Relaxed point defects in Ga3AlO6 (P-1)

Each is one defect in a periodic cell, named by the atoms that it adds and removes. Nearby atoms may have rearranged, and its site needn't be the most stable one. Unless it was free, the lattice is the bulk crystal's, which may come from another functional.

One interstitial Mg atom (Al10Ga30MgO60, charge +2), loosely relaxed in r2SCAN:
101
Lattice="4.5004 7.4543 5.6025 7.4972 -4.6652 5.5853 9.0047 -1.3901 -5.5928" pbc="T T T"
O 7.413 -1.078 -4.321
O 8.895 -2.509 -2.212
O 12.072 -2.544 -2.18
Ga 5.931 0.64 -1.724
Ga 8.965 0.634 -1.68
O 4.271 -0.212 -1.559
Ga 12.034 0.625 -1.597
O 10.493 -0.343 -1.404
O 13.548 -0.39 -1.328
O 7.441 -0.345 -1.331
Al 7.463 -2.179 -1.07
Ga 10.48 -2.224 -1.118
Al 13.532 -2.218 -1.051
Ga 11.994 3.841 -1.052
O 13.551 -4.043 -0.43
O 9.113 1.947 -0.38
O 5.926 1.909 -0.336
O 11.997 1.988 -0.327
O 8.943 -2.074 0.312
O 14.972 -2.095 0.31
O 5.995 -1.995 0.293
O 12.032 -2.022 0.308
O 10.457 3.976 0.329
O 13.553 4.076 0.312
Ga 12.077 -3.87 0.872
Ga 7.605 2.015 0.91
Al 14.991 -3.913 0.967
Al 10.513 2.148 0.995
Al 4.526 2.164 1.072
Ga 13.501 2.17 1.059
O 1.495 0.293 1.325
O 4.51 0.326 1.311
O 7.558 0.205 1.426
O 10.505 0.296 1.367
O 13.489 0.267 1.395
Ga 14.994 -0.76 1.606
Ga 3.008 -0.696 1.644
Ga 10.399 5.329 1.608
Ga 13.438 5.416 1.625
Ga 9.064 -0.809 1.679
Ga 5.991 -0.707 1.653
Ga 11.992 -0.736 1.678
Mg 6.592 4.334 1.762
O 10.411 -3.597 2.066
O 16.418 -3.574 2.134
O 13.544 -3.523 2.106
O 9.064 2.492 2.141
O 11.939 2.541 2.137
O 3.101 2.517 2.242
O 6.029 2.508 2.181
O 15.041 2.522 2.166
O 5.973 -1.205 3.403
O 15.095 -1.24 3.361
O 17.952 -1.185 3.408
O 4.621 4.972 3.405
O 7.389 4.972 3.423
O 10.472 4.98 3.419
O 9.179 -1.386 3.47
O 11.916 -1.267 3.47
Ga 7.506 -3.991 3.877
Ga 10.373 -3.412 3.909
Ga 9.034 2.049 3.914
Ga 15.018 1.982 3.934
Ga 12.008 2.064 3.892
Ga 17.986 2.056 3.882
Ga 6.033 2.018 3.994
O 7.548 1.001 4.181
O 13.482 1.013 4.188
O 16.528 0.991 4.232
O 10.528 1.021 4.257
Ga 7.518 -0.876 4.549
Ga 13.571 -0.896 4.482
Al 16.502 -0.85 4.578
Ga 8.974 5.256 4.599
Al 10.558 -0.726 4.709
Al 5.98 5.29 4.674
O 7.476 -2.713 5.235
O 6.033 3.43 5.219
O 8.912 3.392 5.214
O 12 3.424 5.175
O 14.927 3.376 5.192
O 10.588 -2.503 5.413
O 15.057 -0.795 5.807
O 9.038 -0.613 5.945
O 7.442 5.419 5.936
O 12.08 -0.598 6.068
Al 13.42 3.567 6.444
Al 7.454 3.564 6.591
Ga 10.442 3.621 6.608
Ga 9.018 -2.462 6.738
O 7.433 1.73 6.873
O 10.379 1.743 6.9
O 13.53 1.701 6.939
O 16.422 1.733 6.92
Ga 8.899 0.714 7.254
Ga 11.885 0.875 7.254
O 8.897 3.946 7.713
O 12.034 3.884 7.687
Ga 15.034 1.952 8.125
O 10.506 2.448 9.724
O 13.628 2.551 9.697

One interstitial Mg atom (Al10Ga30MgO60), relaxed in r2SCAN:
101
Lattice="4.5004 7.4543 5.6025 7.4972 -4.6652 5.5853 9.0047 -1.3901 -5.5928" pbc="T T T"
O 7.531 -1.07 -4.269
O 12.095 -2.55 -2.146
Ga 9.028 0.748 -1.612
Ga 12.036 0.7 -1.594
O 10.513 -0.291 -1.364
O 13.534 -0.342 -1.354
Ga 6.032 0.349 -1.376
O 4.4 -0.365 -1.317
O 7.64 -0.411 -1.235
Ga 10.525 -2.181 -1.029
Al 13.518 -2.171 -0.98
Ga 11.98 3.905 -1.042
Al 7.555 -2.22 -0.942
O 5.967 1.992 -0.475
O 13.551 -4.007 -0.285
O 9.038 2.077 -0.316
O 11.92 2.072 -0.338
O 12.017 -2.003 0.308
O 14.997 -2.05 0.338
O 13.55 4.119 0.35
O 8.99 -2.051 0.407
O 6.05 -1.967 0.37
O 10.454 4.06 0.374
Ga 11.972 -3.892 1.018
Al 15.048 -3.918 0.985
Al 4.46 2.216 1.032
Al 10.492 2.227 1.018
Ga 7.53 2.225 1.074
Ga 13.493 2.341 1.089
O 13.489 0.516 1.214
O 4.517 0.37 1.318
O 10.508 0.387 1.337
O 1.535 0.313 1.423
O 7.52 0.325 1.397
Ga 12.051 -0.585 1.632
Ga 14.931 -0.588 1.599
Ga 3.049 -0.701 1.673
Ga 6 -0.658 1.71
Ga 9.046 -0.684 1.688
Ga 10.539 5.367 1.697
Ga 13.526 5.396 1.714
O 5.937 2.544 2.124
O 7.575 -3.519 2.195
O 10.458 -3.536 2.183
O 16.424 -3.528 2.185
O 3.053 2.536 2.22
O 9.073 2.556 2.206
O 15.084 2.641 2.169
O 11.896 2.662 2.166
O 13.595 -3.818 2.331
Ga 13.502 -2.016 2.889
O 5.935 -1.184 3.448
O 17.921 -1.096 3.447
O 9.043 -1.109 3.479
O 11.835 -1.046 3.5
O 15.132 -1.031 3.488
O 4.557 4.942 3.484
O 7.426 4.901 3.457
O 13.469 4.884 3.472
O 10.58 4.995 3.497
Ga 15.016 2.134 3.923
Ga 5.978 2.156 3.935
Ga 11.949 2.173 3.934
Ga 7.513 -3.985 3.964
Ga 10.465 -3.917 3.973
Ga 8.997 2.07 3.968
Ga 17.978 2.151 3.951
O 13.473 1.232 4.123
O 7.464 1.107 4.204
O 19.479 1.128 4.217
O 10.5 1.096 4.33
O 16.506 1.114 4.297
Ga 7.483 -0.785 4.57
Al 16.518 -0.723 4.648
Ga 8.97 5.212 4.58
Al 6.009 5.29 4.619
Al 10.468 -0.739 4.67
Mg 13.479 -0.51 4.879
O 6.06 3.489 5.228
O 7.482 -2.67 5.284
O 10.521 -2.601 5.282
O 8.967 3.405 5.284
O 14.964 3.405 5.295
O 12.023 3.461 5.291
O 9.011 -0.586 5.975
O 15.103 -0.582 6.02
O 7.464 5.428 5.967
O 11.879 -0.631 6.051
Al 7.48 3.619 6.605
Al 13.502 3.585 6.631
Ga 9.005 -2.456 6.692
Ga 10.506 3.616 6.689
O 13.48 1.732 6.912
O 7.457 1.792 6.911
O 10.473 1.735 7.029
O 16.519 1.704 7.011
Ga 11.974 0.726 7.307
Ga 14.994 0.747 7.303
Ga 8.934 0.762 7.275
O 8.931 3.972 7.763
O 13.509 2.452 9.874

One interstitial Mg atom (Al10Ga30MgO60, charge +1, atomic moments summing to 0.8 μB), loosely relaxed in r2SCAN:
101
Lattice="4.5004 7.4543 5.6025 7.4972 -4.6652 5.5853 9.0047 -1.3901 -5.5928" pbc="T T T"
O 7.524 -1.056 -4.246
O 10.533 -1.075 -4.173
O 12.093 -2.533 -2.127
Ga 9.04 0.741 -1.618
Ga 12.042 0.701 -1.613
O 10.524 -0.294 -1.352
Ga 6.033 0.27 -1.377
O 4.389 -0.392 -1.334
O 7.659 -0.427 -1.251
O 13.541 -0.328 -1.337
Ga 10.523 -2.177 -1.024
Al 13.521 -2.161 -0.966
Ga 11.979 3.899 -1.036
Al 7.566 -2.233 -0.944
O 5.963 1.979 -0.552
O 13.549 -4.002 -0.279
O 9.016 2.087 -0.337
O 11.931 2.05 -0.331
O 8.997 -2.056 0.403
O 6.05 -1.959 0.369
O 12.055 -1.99 0.364
O 14.968 -2.039 0.385
O 10.453 4.054 0.364
O 13.541 4.108 0.352
Ga 11.978 -3.894 1.028
Al 15.043 -3.908 0.996
Al 4.442 2.214 1.024
Al 10.483 2.238 1.011
Ga 7.543 2.228 1.077
Ga 13.494 2.306 1.077
O 4.505 0.37 1.309
O 10.455 0.402 1.325
O 13.487 0.45 1.297
O 7.495 0.33 1.379
Ga 11.981 -0.553 1.597
Ga 14.988 -0.571 1.577
Ga 3.038 -0.704 1.678
Ga 5.982 -0.661 1.718
Ga 9.005 -0.692 1.678
Ga 10.547 5.351 1.693
Ga 13.52 5.391 1.712
O 5.932 2.541 2.092
O 11.895 2.646 2.148
O 7.582 -3.52 2.199
O 10.461 -3.542 2.186
O 16.425 -3.513 2.187
O 3.045 2.54 2.206
O 9.071 2.568 2.208
O 15.085 2.628 2.152
O 13.587 -3.737 2.336
Ga 13.498 -2.043 3.105
O 17.91 -1.105 3.444
O 11.897 -1.034 3.437
O 15.073 -1.015 3.439
O 5.939 -1.165 3.467
O 9.058 -1.108 3.466
O 4.55 4.918 3.486
O 7.415 4.874 3.461
O 13.477 4.866 3.469
O 10.585 4.989 3.497
Ga 5.984 2.162 3.911
Ga 11.946 2.201 3.923
Ga 15.026 2.174 3.914
Ga 7.506 -3.986 3.968
Ga 10.455 -3.94 3.971
Ga 9.005 2.059 3.968
Ga 17.977 2.148 3.958
O 13.479 1.284 4.11
O 7.464 1.106 4.201
O 19.475 1.122 4.225
O 10.518 1.082 4.304
O 16.492 1.109 4.284
Ga 7.494 -0.784 4.566
Al 16.511 -0.721 4.636
Ga 8.966 5.19 4.58
Al 5.998 5.28 4.629
Al 10.478 -0.744 4.651
Mg 13.484 -0.39 4.942
O 6.042 3.468 5.238
O 7.473 -2.657 5.284
O 10.535 -2.595 5.253
O 8.975 3.395 5.287
O 14.985 3.423 5.302
O 12.023 3.462 5.299
O 9.012 -0.587 5.961
O 11.874 -0.63 6.031
O 15.113 -0.578 6.009
O 7.459 5.424 5.968
Al 7.494 3.625 6.607
Al 13.507 3.578 6.636
Ga 8.996 -2.456 6.683
Ga 10.511 3.619 6.695
O 13.491 1.71 6.894
O 7.493 1.801 6.91
O 10.486 1.735 7.025
O 16.535 1.704 7.023
Ga 11.977 0.722 7.317
Ga 15.012 0.745 7.317
Ga 8.959 0.753 7.272
O 8.939 3.986 7.771
O 13.497 2.441 9.875
